Relaxed point defects in Ag2SiTe2Se (Cmc21)

Each is one defect in a periodic cell, named by the atoms that it adds and removes. Nearby atoms may have rearranged, and its site needn't be the most stable one. Unless it was free, the lattice is the bulk crystal's, which may come from another functional.

Te in place of one Ag atom (Ag15Se8Si8Te17, charge +1), relaxed in r2SCAN:
48
Lattice="0 -7.5084 6.9084 0 -7.5084 -6.9084 13.1502 0 0" pbc="T T T"
Se 6.588 -6.475 -4.548
Te 11.048 -6.043 -4.292
Te 8.608 -9.808 -4.214
Te 4.487 -9.882 -4.092
Te 2.102 -5.956 -3.664
Ag 1.951 -8.799 -3.524
Ag 11.102 -8.692 -3.531
Si 6.554 -8.629 -3.52
Ag 8.55 -4.95 -3.507
Si 13.014 -4.771 -3.537
Ag 4.886 -4.833 -3.377
Se 0.169 -12.266 -1.153
Se 6.569 -8.573 -1.066
Se 12.869 -4.809 -1.095
Te 2.16 -1.967 -0.888
Te 4.608 -12.606 -0.756
Te 11.02 -8.987 -0.802
Te 8.613 -5.193 -0.76
Te 8.686 -12.7 -0.743
Te 2 -8.876 -0.739
Te 4.502 -5.234 -0.694
Te 11.068 -1.362 -0.745
Si 13.101 -10.151 -0.161
Ag 1.827 -6.16 -0.184
Si 6.664 -13.919 -0.061
Ag 11.337 -13.683 -0.131
Si 6.577 -6.42 -0.076
Si 13.058 -2.678 -0.104
Ag 8.543 -2.516 -0.054
Ag 8.535 -10.043 -0.023
Ag 4.498 -9.883 -0.008
Ag 11.008 -6.385 0.04
Ag 4.905 -2.636 0.131
Te 2.674 -14.305 0.578
Se 0.001 -10.177 2.312
Se 13.08 -2.652 2.335
Se 6.552 -6.438 2.376
Te 1.961 -6.013 2.586
Te 4.474 -9.753 2.746
Te 8.655 -9.776 2.712
Te 11.032 -6.021 2.75
Si 6.582 -8.592 3.341
Ag 11.198 -8.708 3.415
Ag 1.913 -8.596 3.441
Ag 4.432 -5.092 3.386
Ag 8.515 -4.958 3.419
Si 13.085 -4.79 3.376
Se 6.578 -8.527 5.802

Ag in place of one Se atom (Ag17Se7Si8Te16, charge +1), loosely relaxed in r2SCAN:
48
Lattice="0 -7.5084 6.9084 0 -7.5084 -6.9084 13.1502 0 0" pbc="T T T"
Se 6.583 -6.421 -4.531
Se 0.02 -10.12 -4.406
Te 11.087 -6.067 -4.296
Te 2.089 -6.024 -4.312
Te 4.514 -9.785 -4.177
Te 8.63 -9.784 -4.199
Si 0.003 -4.856 -3.631
Ag 11.11 -8.672 -3.487
Ag 2.049 -8.623 -3.483
Si 6.576 -8.582 -3.531
Ag 8.621 -4.957 -3.535
Ag 4.578 -4.944 -3.527
Se 13.138 -12.334 -1.059
Se 6.581 -8.56 -1.072
Ag 0.006 -4.958 -1.125
Te 8.622 -12.717 -0.772
Te 11.035 -9.066 -0.785
Te 2.094 -9.026 -0.78
Te 4.517 -5.174 -0.776
Te 8.634 -5.181 -0.776
Te 4.544 -12.664 -0.732
Te 11.116 -1.552 -0.672
Te 2.025 -1.514 -0.633
Ag 2.067 -13.807 -0.159
Si 6.578 -13.933 -0.068
Ag 11.097 -13.863 -0.149
Si 13.149 -10.174 -0.091
Si 6.573 -6.405 -0.097
Ag 4.575 -2.506 -0.015
Ag 8.563 -2.516 -0.043
Ag 8.488 -10.08 0.062
Ag 4.643 -10.006 0.076
Ag 2.214 -6.477 0.11
Ag 10.933 -6.518 0.098
Si 0.008 -2.822 0.073
Se 0.004 -10.2 2.337
Se 6.564 -6.433 2.353
Te 11.093 -5.978 2.746
Te 4.451 -9.742 2.796
Te 8.678 -9.746 2.776
Te 2.063 -5.98 2.763
Si 6.569 -8.589 3.376
Ag 4.626 -4.94 3.43
Ag 8.527 -4.946 3.391
Si 0.002 -4.767 3.408
Ag 11.244 -8.638 3.52
Ag 1.89 -8.639 3.56
Se 6.564 -8.566 5.839

Ag in place of one Se atom (Ag17Se7Si8Te16, charge -1), relaxed in r2SCAN:
48
Lattice="0 -7.5084 6.9084 0 -7.5084 -6.9084 13.1502 0 0" pbc="T T T"
Se 6.578 -6.428 -4.548
Te 2.079 -6.076 -4.444
Te 11.066 -6.095 -4.448
Se 0.009 -10.026 -4.215
Te 4.506 -9.794 -4.206
Te 8.627 -9.79 -4.229
Si 6.569 -8.601 -3.564
Ag 4.5 -4.996 -3.553
Ag 8.663 -4.999 -3.542
Si 13.141 -5.043 -3.51
Ag 2.122 -8.566 -3.362
Ag 11.024 -8.587 -3.383
Se 13.144 -12.282 -1.054
Se 6.575 -8.562 -1.092
Ag 13.149 -4.732 -1.137
Te 4.537 -12.685 -0.798
Te 8.63 -12.711 -0.773
Te 4.515 -5.17 -0.779
Te 8.64 -5.166 -0.768
Te 11.046 -8.979 -0.675
Te 1.976 -1.564 -0.671
Te 11.196 -1.613 -0.701
Te 2.096 -8.946 -0.649
Ag 2.026 -13.866 -0.257
Ag 11.149 -13.923 -0.261
Si 6.574 -13.906 -0.098
Si 6.577 -6.397 -0.121
Ag 4.534 -2.464 -0.064
Ag 8.618 -2.455 -0.088
Si 0.002 -10.142 -0.031
Ag 4.642 -10.052 0.052
Ag 8.499 -10.073 0.054
Ag 11.049 -6.358 0.089
Ag 2.093 -6.309 0.091
Si 0.026 -2.873 0.327
Se 13.141 -10.343 2.333
Se 6.587 -6.446 2.329
Te 4.461 -9.763 2.791
Te 8.678 -9.761 2.789
Te 2.03 -6.021 2.811
Te 11.12 -6.007 2.802
Si 6.57 -8.601 3.363
Ag 4.61 -4.962 3.356
Ag 8.548 -4.947 3.389
Ag 1.812 -8.758 3.483
Ag 11.323 -8.733 3.461
Si 0.006 -4.728 3.464
Se 6.567 -8.552 5.832

Ag in place of one Se atom (Ag17Se7Si8Te16, charge -3), loosely relaxed in r2SCAN:
48
Lattice="0 -7.5084 6.9084 0 -7.5084 -6.9084 13.1502 0 0" pbc="T T T"
Te 11.12 -6.127 -4.766
Se 6.519 -6.443 -4.476
Se 0.049 -10.109 -4.321
Te 8.592 -9.808 -4.27
Te 1.993 -6.012 -4.265
Te 4.486 -9.84 -4.223
Si 12.979 -4.902 -3.556
Si 6.536 -8.636 -3.507
Ag 11.041 -8.544 -3.502
Ag 8.766 -5.192 -3.535
Ag 2.098 -8.613 -3.329
Ag 4.465 -4.969 -3.345
Ag 12.035 -4.467 -1.366
Se 6.549 -8.477 -1.151
Se 0.253 -12.156 -1.053
Se 6.572 -1.124 -0.996
Te 11.01 -8.975 -0.781
Te 9.238 -5.304 -0.799
Te 8.583 -12.756 -0.742
Te 4.523 -12.65 -0.74
Te 4.128 -5.353 -0.655
Te 2.056 -1.522 -0.746
Ag 11.288 -13.91 -0.617
Te 1.948 -8.449 -0.576
Te 11.306 -1.71 -0.64
Si 6.582 -6.095 -0.254
Si 0.035 -9.99 -0.121
Ag 4.443 -9.832 -0.099
Ag 4.516 -2.652 -0.117
Ag 8.641 -2.676 -0.127
Ag 2.088 -13.897 -0.043
Si 6.529 -13.942 -0.04
Ag 8.455 -10.041 0.003
Ag 1.12 -5.528 0.067
Si 0.255 -3.068 0.183
Ag 11.485 -6.541 0.431
Se 13.14 -10.25 2.226
Se 6.58 -6.516 2.342
Te 4.528 -9.828 2.712
Te 2.045 -6.06 2.702
Te 8.601 -9.876 2.78
Te 11.118 -6.034 3.099
Ag 1.922 -8.796 3.402
Si 6.567 -8.57 3.431
Ag 4.632 -5.023 3.39
Ag 8.412 -4.941 3.406
Ag 11.18 -8.9 3.479
Si 0.093 -4.749 3.506

Ag in place of one Te atom (Ag17Se8Si8Te15, charge +1), relaxed in r2SCAN:
48
Lattice="0 -7.5084 6.9084 0 -7.5084 -6.9084 13.1502 0 0" pbc="T T T"
Se 6.744 -6.477 -4.561
Te 4.565 -9.776 -4.338
Te 8.666 -9.843 -4.184
Te 11.246 -6.043 -4.144
Si 6.62 -8.617 -3.561
Si 0.286 -5.034 -3.489
Ag 8.708 -4.903 -3.472
Ag 2.107 -9.055 -3.413
Ag 11.125 -8.683 -3.413
Ag 5.126 -4.81 -3.377
Ag 2.398 -6.117 -2.814
Se 6.545 -8.599 -1.11
Se 13.127 -12.285 -1.028
Se 12.862 -4.756 -1.011
Te 8.608 -12.716 -0.767
Te 4.35 -5.3 -0.794
Te 4.477 -12.642 -0.652
Te 11.036 -9.009 -0.674
Te 2.023 -8.817 -0.699
Te 8.532 -5.174 -0.728
Te 11.032 -1.392 -0.731
Te 2.019 -1.54 -0.589
Ag 2.031 -13.844 -0.505
Ag 4.612 -2.593 -0.186
Si 6.552 -13.899 -0.085
Si 6.501 -6.459 -0.129
Ag 11.123 -13.756 0.033
Ag 8.491 -10.079 0.005
Si 13.14 -10.134 -0.013
Ag 4.522 -9.944 -0.011
Si 13.026 -2.657 0.001
Ag 8.512 -2.465 -0.039
Ag 10.983 -6.351 0.083
Ag 1.615 -6.161 0.067
Se 6.5 -6.45 2.312
Se 0.166 -10.31 2.371
Se 13.082 -2.68 2.449
Te 4.453 -9.79 2.748
Te 8.674 -9.735 2.722
Te 11.066 -6.105 2.83
Te 2.062 -6.009 2.782
Si 6.558 -8.6 3.335
Ag 11.34 -8.828 3.419
Ag 8.502 -5.009 3.391
Si 13.11 -4.841 3.422
Ag 4.602 -4.9 3.486
Ag 1.927 -8.671 3.57
Se 6.53 -8.525 5.787

Ag in place of one Te atom (Ag17Se8Si8Te15, charge -1), loosely relaxed in r2SCAN:
48
Lattice="0 -7.5084 6.9084 0 -7.5084 -6.9084 13.1502 0 0" pbc="T T T"
Ag 2.899 -6.818 -5.68
Se 6.794 -6.568 -4.622
Se 0.007 -10.093 -4.413
Te 4.701 -10.115 -4.279
Te 11.187 -5.912 -4.282
Te 8.74 -9.871 -4.245
Ag 4.577 -5.26 -3.931
Ag 2.326 -8.779 -3.758
Si 6.643 -8.729 -3.625
Ag 11.131 -8.548 -3.512
Ag 8.694 -4.915 -3.51
Si 0.155 -4.8 -3.473
Ag 2.135 -6.136 -3.156
Se 6.483 -8.61 -1.164
Se 0.166 -12.2 -1.094
Te 1.99 -8.769 -0.955
Te 4.406 -5.212 -1.025
Se 12.856 -4.678 -0.872
Te 8.597 -12.682 -0.807
Te 10.991 -8.91 -0.783
Te 8.534 -5.21 -0.762
Te 11.051 -1.326 -0.745
Te 4.394 -12.776 -0.591
Te 1.917 -1.295 -0.631
Si 13.121 -10.026 -0.179
Si 6.434 -6.425 -0.223
Ag 1.822 -6.103 -0.156
Ag 4.401 -2.552 -0.152
Si 6.566 -13.915 -0.12
Ag 11.252 -13.629 -0.132
Ag 4.378 -9.968 -0.084
Ag 8.556 -2.475 -0.122
Ag 8.48 -10.015 -0.024
Ag 11.001 -6.291 0.145
Si 13.039 -2.597 0.077
Se 0.164 -10.152 2.203
Se 6.464 -6.523 2.28
Te 1.999 -6.001 2.618
Te 4.45 -9.917 2.712
Te 8.679 -9.736 2.712
Te 11.059 -6.045 2.881
Si 6.525 -8.663 3.314
Ag 8.427 -5.023 3.342
Ag 11.386 -8.794 3.403
Si 13.127 -4.774 3.425
Ag 1.99 -8.633 3.501
Ag 4.499 -5.247 3.58
Se 6.487 -8.568 5.781

Si in place of one Se atom (Ag16Se7Si9Te16, charge -2), relaxed in r2SCAN:
48
Lattice="0 -7.5084 6.9084 0 -7.5084 -6.9084 13.1502 0 0" pbc="T T T"
Se 6.585 -6.427 -4.504
Te 4.5 -9.78 -4.203
Te 8.646 -9.774 -4.221
Te 2.028 -6.017 -4.25
Te 11.13 -6.033 -4.248
Ag 11.196 -8.675 -3.468
Si 6.575 -8.601 -3.535
Ag 1.965 -8.659 -3.445
Ag 4.517 -5.014 -3.439
Ag 8.651 -5.008 -3.434
Si -0.001 -4.826 -3.327
Se 0.001 -12.278 -1.122
Se 6.565 -8.541 -1.09
Si 13.142 -4.923 -0.996
Te 4.507 -12.75 -0.735
Te 8.641 -12.732 -0.717
Te 2.082 -8.954 -0.695
Te 11.078 -8.946 -0.721
Te 4.392 -5.286 -0.686
Te 8.765 -5.275 -0.677
Te 2.013 -1.412 -0.712
Te 11.122 -1.415 -0.723
Si 6.576 -13.927 -0.067
Ag 11.231 -13.777 -0.051
Si 13.148 -10.148 -0.066
Si 6.579 -6.334 -0.122
Si 13.14 -2.799 -0.121
Ag 4.492 -2.572 -0.077
Ag 8.631 -2.561 -0.096
Ag 1.917 -13.777 -0.047
Ag 4.603 -10.068 -0.012
Ag 8.55 -10.037 -0.028
Ag 1.786 -6.224 -0.046
Ag 11.357 -6.22 -0.019
Se 0.007 -10.23 2.339
Se 6.589 -6.451 2.377
Se 0.009 -2.685 2.371
Te 8.641 -9.811 2.736
Te 2.072 -6.064 2.741
Te 4.511 -9.819 2.752
Te 11.081 -6.076 2.765
Si 0.003 -4.827 3.346
Ag 11.222 -8.771 3.441
Si 6.576 -8.599 3.387
Ag 4.601 -4.951 3.415
Ag 8.563 -4.939 3.43
Ag 1.938 -8.752 3.451
Se 6.557 -8.593 5.854

Si in place of one Se atom (Ag16Se7Si9Te16, charge -1, atomic moments summing to 0.5 μB), loosely relaxed in r2SCAN:
48
Lattice="0 -7.5084 6.9084 0 -7.5084 -6.9084 13.1502 0 0" pbc="T T T"
Se 6.588 -6.427 -4.523
Te 4.505 -9.784 -4.198
Te 8.643 -9.778 -4.215
Te 2.039 -6.001 -4.212
Te 11.125 -6.022 -4.207
Ag 1.993 -8.659 -3.462
Ag 11.167 -8.683 -3.473
Si 6.575 -8.596 -3.548
Ag 4.551 -5 -3.454
Ag 8.626 -4.996 -3.449
Si 0.002 -4.789 -3.368
Se 13.14 -12.305 -1.1
Se 6.567 -8.564 -1.087
Si 13.139 -4.876 -1.009
Te 4.506 -12.735 -0.73
Te 8.653 -12.739 -0.727
Te 2.088 -8.996 -0.72
Te 11.061 -9.006 -0.733
Te 4.447 -5.272 -0.7
Te 8.706 -5.269 -0.691
Te 11.102 -1.462 -0.73
Te 2.039 -1.432 -0.713
Si 6.578 -13.926 -0.077
Si 13.149 -10.164 -0.063
Si 6.576 -6.395 -0.092
Ag 1.763 -6.305 -0.068
Ag 11.384 -6.314 -0.057
Si 0.003 -2.746 -0.077
Ag 4.535 -2.566 -0.062
Ag 8.588 -2.563 -0.073
Ag 1.939 -13.785 -0.031
Ag 11.205 -13.816 -0.028
Ag 4.619 -10.064 0.01
Ag 8.523 -10.062 -0.004
Se 0.007 -10.19 2.345
Se 6.584 -6.445 2.379
Se 0.009 -2.653 2.398
Te 8.646 -9.801 2.744
Te 2.061 -6.018 2.703
Te 11.091 -6.032 2.718
Te 4.502 -9.807 2.76
Ag 1.953 -8.702 3.446
Ag 11.206 -8.719 3.434
Si 6.575 -8.601 3.38
Ag 4.599 -4.952 3.428
Ag 8.566 -4.941 3.429
Si 0 -4.802 3.366
Se 6.561 -8.582 5.844

Si in place of one Te atom (Ag16Se8Si9Te15, charge -2), loosely relaxed in r2SCAN:
48
Lattice="0 -7.5084 6.9084 0 -7.5084 -6.9084 13.1502 0 0" pbc="T T T"
Se 6.67 -6.449 -4.516
Se 0.026 -10.155 -4.445
Si 0.395 -5.152 -4.271
Te 4.536 -9.846 -4.19
Te 8.675 -9.794 -4.196
Te 11.176 -6.005 -4.239
Si 2.332 -6.173 -4.027
Ag 4.474 -5.068 -3.647
Si 6.589 -8.622 -3.549
Ag 11.182 -8.634 -3.477
Ag 2.011 -8.528 -3.549
Ag 8.658 -4.923 -3.444
Se 13.054 -12.241 -1.107
Se 6.536 -8.557 -1.088
Se 0.078 -4.722 -0.997
Te 8.575 -12.692 -0.766
Te 2.1 -8.892 -0.792
Te 4.492 -5.203 -0.831
Te 11.09 -1.524 -0.753
Te 11.098 -8.838 -0.726
Te 8.708 -5.267 -0.708
Te 4.384 -12.827 -0.6
Te 1.955 -1.294 -0.642
Si 6.531 -13.917 -0.074
Ag 11.059 -13.877 -0.061
Si 0.026 -10.07 -0.139
Ag 8.587 -9.995 -0.07
Si 6.562 -6.361 -0.121
Ag 8.559 -2.562 -0.054
Ag 4.437 -2.514 -0.074
Ag 4.545 -10.096 0
Si 0.001 -2.734 0.036
Ag 1.934 -6.227 0.065
Ag 11.406 -6.188 0.108
Ag 1.475 -13.751 0.521
Se 0.096 -10.308 2.214
Se 6.512 -6.418 2.359
Te 8.638 -9.763 2.699
Te 4.492 -9.837 2.782
Te 11.087 -6.137 2.834
Te 2.062 -6.049 2.817
Ag 11.294 -8.893 3.397
Si 6.551 -8.586 3.374
Ag 8.539 -4.979 3.367
Si 13.129 -4.826 3.402
Ag 1.918 -8.764 3.498
Ag 4.602 -4.96 3.595
Se 6.544 -8.575 5.857

Si in place of one Te atom (Ag16Se8Si9Te15, charge -1, atomic moments summing to 0.5 μB), loosely relaxed in r2SCAN:
48
Lattice="0 -7.5084 6.9084 0 -7.5084 -6.9084 13.1502 0 0" pbc="T T T"
Se 0.027 -10.164 -4.452
Se 6.668 -6.45 -4.515
Si 0.349 -5.108 -4.265
Te 4.574 -9.865 -4.214
Te 8.676 -9.8 -4.219
Te 11.176 -6.021 -4.227
Si 2.334 -6.098 -3.992
Ag 2.117 -8.542 -3.635
Ag 11.174 -8.663 -3.47
Si 6.607 -8.616 -3.547
Ag 4.539 -5.06 -3.539
Ag 8.644 -4.918 -3.416
Se 13.102 -12.254 -1.1
Se 6.538 -8.568 -1.086
Se 0.031 -4.733 -1.014
Te 2.07 -8.832 -0.863
Te 8.57 -12.696 -0.763
Te 4.476 -5.213 -0.754
Te 11.086 -1.511 -0.758
Te 11.063 -8.854 -0.726
Te 8.689 -5.26 -0.681
Te 4.345 -12.823 -0.555
Te 1.95 -1.325 -0.646
Si 0.01 -10.062 -0.198
Si 6.517 -13.9 -0.073
Ag 11.086 -13.859 -0.06
Ag 4.509 -10.067 -0.06
Si 6.559 -6.387 -0.103
Ag 4.456 -2.506 -0.089
Ag 8.548 -2.545 -0.08
Ag 8.554 -10.022 -0.038
Si 13.128 -2.749 0.027
Ag 1.887 -6.202 0.063
Ag 11.369 -6.204 0.107
Ag 1.457 -13.867 0.584
Se 0.147 -10.297 2.162
Se 6.519 -6.44 2.382
Te 4.491 -9.842 2.731
Te 8.66 -9.757 2.716
Te 11.096 -6.124 2.837
Te 2.073 -6.042 2.8
Ag 11.347 -8.868 3.399
Si 6.559 -8.602 3.368
Ag 8.551 -4.972 3.375
Si 13.145 -4.831 3.405
Ag 1.947 -8.733 3.496
Ag 4.58 -4.978 3.63
Se 6.529 -8.561 5.829

Si in place of one Ag atom (Ag15Se8Si9Te16, charge +3), loosely relaxed in r2SCAN:
48
Lattice="0 -7.5084 6.9084 0 -7.5084 -6.9084 13.1502 0 0" pbc="T T T"
Se 6.586 -6.502 -4.493
Te 2.087 -6.106 -4.16
Te 4.518 -9.876 -4.083
Te 8.681 -9.8 -4.124
Te 11.036 -6.035 -4.06
Ag 1.976 -8.853 -3.499
Si 6.592 -8.653 -3.473
Ag 4.69 -5.007 -3.458
Si 13.074 -4.774 -3.515
Ag 11.211 -8.734 -3.443
Ag 8.471 -4.934 -3.378
Se 0.083 -4.673 -1.126
Se 6.55 -8.569 -1.032
Se 0.301 -12.488 -0.779
Te 2.106 -8.992 -0.758
Te 11.008 -1.368 -0.784
Te 4.369 -12.762 -0.698
Te 8.532 -12.728 -0.67
Te 11.166 -9.275 -0.737
Te 8.683 -5.257 -0.659
Te 4.539 -5.151 -0.736
Te 2.115 -1.154 -0.692
Ag 2.04 -6.297 -0.3
Ag 11.167 -6.521 -0.155
Si 13.088 -2.479 -0.13
Si 6.557 -14.054 0.02
Ag 4.556 -9.998 0.03
Ag 8.519 -10.034 0
Si 6.578 -6.416 -0.041
Ag 8.546 -2.572 0.045
Ag 11.234 -13.775 0.111
Si 0.143 -10.238 0.101
Ag 4.646 -2.508 0.098
Si 2.073 -13.706 0.177
Se 13.145 -2.685 2.262
Se 6.584 -6.475 2.409
Se 0.104 -10.127 2.499
Te 2.141 -6.041 2.474
Te 11.039 -6.024 2.635
Te 8.657 -9.822 2.737
Te 4.514 -9.855 2.772
Si 0.034 -4.937 2.938
Ag 11.135 -8.668 3.378
Ag 2.139 -8.585 3.446
Si 6.59 -8.635 3.379
Ag 4.578 -5.056 3.423
Ag 8.51 -4.955 3.502
Se 6.569 -8.623 5.85

Si in place of one Ag atom (Ag15Se8Si9Te16, charge +2, atomic moments summing to 0.6 μB), relaxed in r2SCAN:
48
Lattice="0 -7.5084 6.9084 0 -7.5084 -6.9084 13.1502 0 0" pbc="T T T"
Se 6.619 -6.514 -4.486
Te 2.129 -6.097 -4.188
Te 11.089 -6.022 -4.189
Te 4.541 -9.904 -4.088
Te 8.671 -9.847 -4.136
Si 13.131 -4.784 -3.593
Ag 2.005 -8.826 -3.509
Si 6.602 -8.667 -3.469
Ag 11.156 -8.691 -3.467
Ag 4.706 -4.987 -3.457
Ag 8.548 -4.95 -3.434
Se 0.078 -4.719 -1.158
Se 0.05 -12.264 -1.101
Se 6.532 -8.616 -1.029
Te 2.076 -8.915 -0.762
Te 11.095 -1.388 -0.755
Te 4.418 -12.851 -0.653
Te 8.575 -12.749 -0.681
Te 11.059 -8.958 -0.722
Te 8.649 -5.251 -0.703
Te 4.497 -5.247 -0.736
Te 2.213 -1.414 -0.621
Si 0.005 -10.085 -0.082
Si 6.574 -6.448 -0.057
Ag 1.948 -6.271 -0.064
Ag 11.234 -6.252 -0.082
Si 13.138 -2.578 -0.079
Si 6.592 -14.054 0.015
Ag 11.257 -13.738 -0.026
Ag 4.495 -10.078 0.01
Ag 8.541 -10.061 -0.01
Ag 8.608 -2.576 0.028
Si 2.059 -13.862 0.09
Ag 4.805 -2.648 0.11
Se 13.125 -2.662 2.348
Se 0.083 -10.139 2.376
Se 6.563 -6.464 2.399
Te 8.667 -9.809 2.731
Te 2.041 -6.031 2.67
Te 11.068 -6.023 2.682
Te 4.504 -9.834 2.76
Si 13.129 -4.828 3.316
Ag 11.19 -8.688 3.397
Si 6.592 -8.629 3.362
Ag 2.056 -8.633 3.528
Ag 4.533 -5.083 3.49
Ag 8.545 -5.016 3.479
Se 6.623 -8.631 5.842

One Se vacancy (Ag16Se7Si8Te16, charge -2), loosely relaxed in r2SCAN+rVV10:
47
Lattice="0 -7.4627 6.8729 0 -7.4627 -6.8729 13.0351 0 0" pbc="T T T"
Se 6.529 -6.385 -4.49
Se 13.033 -10.082 -4.384
Te 2.006 -5.968 -4.369
Te 11.12 -5.983 -4.326
Te 4.447 -9.738 -4.189
Te 8.601 -9.725 -4.212
Si 6.523 -8.57 -3.524
Ag 4.453 -5.011 -3.466
Ag 8.648 -5.022 -3.523
Ag 11.061 -8.552 -3.366
Ag 1.993 -8.527 -3.381
Si 0.06 -4.749 -3.202
Se 6.533 -8.606 -1.067
Se 13.033 -12.1 -1.008
Te 11.099 -1.903 -0.827
Te 4.383 -12.677 -0.727
Te 8.672 -12.745 -0.664
Te 4.425 -5.307 -0.71
Te 8.615 -5.201 -0.747
Te 1.908 -1.876 -0.746
Te 10.991 -8.566 -0.624
Te 2.012 -8.472 -0.631
Ag 1.811 -14.085 -0.172
Ag 11.277 -14.18 -0.103
Si 6.505 -13.812 -0.074
Ag 8.611 -10.011 -0.058
Si 0.014 -9.874 -0.053
Si 6.548 -6.411 -0.11
Ag 4.512 -2.597 -0.083
Ag 8.47 -2.487 -0.103
Ag 4.408 -9.942 -0.036
Ag 1.178 -5.713 -0.036
Ag 11.458 -5.721 0.013
Si 13.008 -3.395 0.091
Se 0.057 -10.134 2.267
Se 6.573 -6.403 2.355
Te 8.608 -9.748 2.729
Te 2.029 -5.939 2.688
Te 4.422 -9.75 2.751
Te 11.021 -5.965 2.789
Si 6.519 -8.573 3.327
Ag 11.203 -8.65 3.368
Ag 4.59 -4.944 3.401
Ag 1.865 -8.576 3.473
Ag 8.494 -4.892 3.489
Si 0.018 -4.692 3.521
Se 6.472 -8.512 5.801

One Se vacancy (Ag16Se7Si8Te16, charge -1, atomic moments summing to 0.6 μB), loosely relaxed in r2SCAN+rVV10:
47
Lattice="0 -7.4627 6.8729 0 -7.4627 -6.8729 13.0351 0 0" pbc="T T T"
Se 6.525 -6.393 -4.483
Se 13.031 -10.108 -4.386
Te 2.069 -5.986 -4.352
Te 11.047 -5.98 -4.326
Te 4.453 -9.748 -4.183
Te 8.597 -9.733 -4.201
Si 6.523 -8.574 -3.509
Ag 8.575 -4.979 -3.468
Si 0.052 -4.778 -3.471
Ag 1.995 -8.566 -3.392
Ag 11.055 -8.563 -3.384
Ag 4.515 -4.962 -3.429
Se 6.526 -8.608 -1.059
Se -0.001 -12.136 -1
Te 11.089 -1.9 -0.798
Te 4.397 -12.662 -0.709
Te 8.663 -12.734 -0.662
Te 4.407 -5.312 -0.695
Te 8.613 -5.219 -0.716
Te 1.925 -1.849 -0.714
Te 11 -8.577 -0.637
Te 1.998 -8.478 -0.64
Ag 1.88 -14.057 -0.199
Ag 11.211 -14.153 -0.146
Si 6.509 -13.828 -0.058
Ag 8.607 -10.001 -0.058
Si 0.012 -9.904 -0.096
Si 6.535 -6.421 -0.099
Ag 4.528 -2.609 -0.073
Ag 8.457 -2.513 -0.085
Ag 4.401 -9.926 -0.028
Ag 1.201 -5.684 -0.039
Ag 11.486 -5.72 0.015
Si 13.018 -3.369 0.09
Se 0.073 -10.104 2.274
Se 6.562 -6.4 2.364
Te 4.422 -9.732 2.75
Te 8.604 -9.741 2.722
Te 2.039 -5.939 2.674
Te 11.011 -5.975 2.771
Si 6.521 -8.563 3.339
Ag 11.177 -8.645 3.401
Ag 4.591 -4.95 3.421
Ag 1.899 -8.543 3.518
Ag 8.488 -4.903 3.489
Si 0.014 -4.726 3.51
Se 6.478 -8.519 5.807

One Ag vacancy (Ag15Se8Si8Te16, charge -1), relaxed in r2SCAN+rVV10:
47
Lattice="0 -7.4627 6.8729 0 -7.4627 -6.8729 13.0351 0 0" pbc="T T T"
Se 6.538 -6.403 -4.491
Te 1.983 -5.96 -4.524
Te 8.593 -9.733 -4.169
Te 10.984 -5.984 -4.168
Te 4.461 -9.771 -4.143
Ag 4.423 -5.03 -3.551
Ag 11.13 -8.656 -3.495
Si 6.519 -8.559 -3.51
Ag 1.998 -8.484 -3.482
Si 0.049 -4.813 -3.545
Ag 8.485 -4.92 -3.421
Se 6.465 -8.55 -1.055
Se 0.011 -4.787 -1.092
Se 0.224 -12.293 -1.035
Te 10.979 -8.958 -0.753
Te 4.446 -5.178 -0.787
Te 8.617 -12.675 -0.703
Te 2.073 -8.889 -0.75
Te 8.596 -5.231 -0.684
Te 11 -1.469 -0.711
Te 4.337 -12.837 -0.618
Te 2.014 -1.208 -0.569
Si 6.515 -13.837 -0.082
Si 0.028 -10.138 -0.103
Si 6.49 -6.381 -0.07
Si 0.074 -2.629 -0.079
Ag 11.227 -13.698 -0.05
Ag 4.518 -10.138 -0.041
Ag 8.438 -9.998 -0.028
Ag 11.141 -6.308 0.008
Ag 1.95 -6.242 -0.022
Ag 4.442 -2.511 -0.048
Ag 8.484 -2.546 -0.047
Se 0.035 -10.098 2.356
Se 6.472 -6.39 2.383
Se 0.071 -2.667 2.38
Te 4.433 -9.762 2.725
Te 8.578 -9.72 2.713
Te 2.056 -6.009 2.709
Te 10.985 -5.98 2.741
Ag 11.114 -8.655 3.422
Si 6.493 -8.558 3.373
Ag 8.447 -4.931 3.431
Si 0.021 -4.791 3.435
Ag 1.954 -8.64 3.565
Ag 4.536 -4.938 3.562
Se 6.506 -8.553 5.817

One Si vacancy (Ag16Se8Si7Te16, charge -4), relaxed in r2SCAN+rVV10:
47
Lattice="0 -7.4627 6.8729 0 -7.4627 -6.8729 13.0351 0 0" pbc="T T T"
Se 6.571 -6.452 -4.51
Se 0.02 -10.014 -4.38
Te 4.452 -9.808 -4.191
Te 8.562 -9.81 -4.235
Te 1.779 -5.724 -4.073
Te 11.32 -5.824 -4.002
Ag 4.391 -5.224 -3.678
Ag 8.742 -5.102 -3.701
Ag 10.931 -8.444 -3.628
Ag 2.125 -8.34 -3.632
Si 6.515 -8.622 -3.531
Se 6.494 -8.555 -1.084
Se 13.008 -12.152 -1.016
Se 13.016 -4.722 -0.954
Se 6.494 -1.138 -0.983
Te 2.057 -8.828 -0.859
Te 10.95 -8.83 -0.855
Te 4.392 -5.277 -0.868
Te 8.647 -5.281 -0.899
Te 1.966 -1.427 -0.755
Te 11.034 -1.447 -0.768
Te 4.428 -12.703 -0.691
Te 8.602 -12.681 -0.648
Si 6.525 -6.309 -0.171
Si 6.511 -13.884 -0.068
Ag 4.408 -2.619 -0.103
Ag 8.575 -2.625 -0.142
Ag 4.466 -9.986 0.048
Ag 8.532 -9.954 0.018
Si 13.021 -9.938 -0.021
Ag 1.799 -6.239 0.099
Ag 11.214 -6.245 0.13
Si 13.022 -2.749 0.082
Ag 1.882 -13.785 0.196
Ag 11.119 -13.83 0.256
Se 13.016 -10.192 2.2
Se 6.552 -6.441 2.289
Te 4.412 -9.869 2.825
Te 8.576 -9.761 2.783
Te 2.059 -5.978 2.82
Te 10.972 -5.97 2.845
Ag 1.796 -8.715 3.33
Ag 11.234 -8.699 3.329
Si 6.47 -8.586 3.388
Ag 4.661 -4.992 3.446
Ag 8.399 -4.952 3.499
Si 0.004 -4.718 3.483
